Relaxed surfaces of Cs2DyAg3Te4 (Pnma)

Miller indices refer to the conventional cell with roughly a = 18.0 Å, b = 4.6 Å, c = 15.9 Å. A slab's termination, or an adsorbate's site, needn't be the most stable one. Unless it was free, the lattice is the bulk crystal's, which may come from another functional.

A (201) slab (24 Ag, 16 Cs, 8 Dy and 32 Te atoms), relaxed in r2SCAN+rVV10 with the first 30 atoms held:
80
Lattice="4.6051 0 0 0 36.6204 0 0 0 30.7849" pbc="T T F"
Te 1.151 28.305 12.395
Te 3.454 24.892 12.963
Te 3.454 6.776 13.068
Te 3.454 0.398 13.208
Te 3.454 19.945 13.203
Te 1.151 33.144 13.344
Te 1.151 10.663 13.435
Cs 1.151 3.602 13.517
Te 1.151 16.104 14.034
Ag 3.454 9.233 14.396
Ag 1.151 0.081 14.683
Cs 1.151 22.494 14.675
Cs 3.454 13.286 14.773
Ag 1.151 18.732 14.789
Cs 3.454 30.308 14.914
Cs 1.151 26.243 15.87
Ag 3.454 1.199 15.996
Cs 1.151 6.645 16.012
Ag 3.454 19.85 16.102
Cs 3.454 34.057 16.11
Ag 1.151 10.698 16.389
Te 3.454 3.827 16.751
Te 3.454 9.268 17.349
Cs 3.454 16.329 17.268
Te 3.454 23.407 17.441
Te 1.151 19.533 17.577
Te 1.151 36.607 17.582
Te 1.151 13.155 17.717
Te 1.151 31.659 17.822
Te 3.454 28.247 18.39
Cs 1.151 29.179 7.881
Cs 3.454 19.822 8.307
Cs 1.151 12.007 8.481
Te 3.454 26.574 9.07
Ag 3.454 23.902 9.404
Te 3.454 31.565 9.513
Cs 3.454 2.146 9.56
Te 3.454 9.303 9.643
Ag 1.151 33.053 9.639
Ag 3.454 6.522 9.724
Te 1.151 22.414 9.722
Te 1.151 5.147 9.899
Te 1.151 35.72 10.001
Te 1.151 17.593 10.112
Te 3.454 14.071 10.739
Dy 1.151 25.634 10.986
Ag 3.454 29.199 11.091
Dy 1.151 7.989 11.407
Ag 1.151 20.065 11.437
Ag 1.151 30.988 11.615
Dy 3.454 34.366 11.561
Ag 3.454 11.232 11.651
Ag 3.454 22.352 11.76
Ag 1.151 13.042 11.862
Dy 3.454 16.957 12.08
Dy 1.151 2.974 18.705
Ag 3.454 6.889 18.922
Ag 1.151 34.2 19.025
Ag 1.151 8.699 19.134
Dy 1.151 22.186 19.224
Ag 3.454 25.563 19.17
Ag 3.454 36.486 19.348
Dy 3.454 11.942 19.378
Ag 1.151 27.352 19.694
Dy 3.454 30.918 19.799
Te 1.151 5.86 20.046
Te 3.454 2.338 20.673
Te 3.454 20.832 20.784
Te 3.454 14.784 20.886
Te 1.151 10.628 21.142
Ag 1.151 13.409 21.061
Ag 3.454 23.498 21.145
Te 3.454 34.137 21.063
Cs 1.151 17.784 21.225
Te 1.151 24.987 21.272
Ag 1.151 32.649 21.381
Te 1.151 29.977 21.715
Cs 3.454 7.924 22.304
Cs 1.151 0.109 22.478
Cs 3.454 27.372 22.904
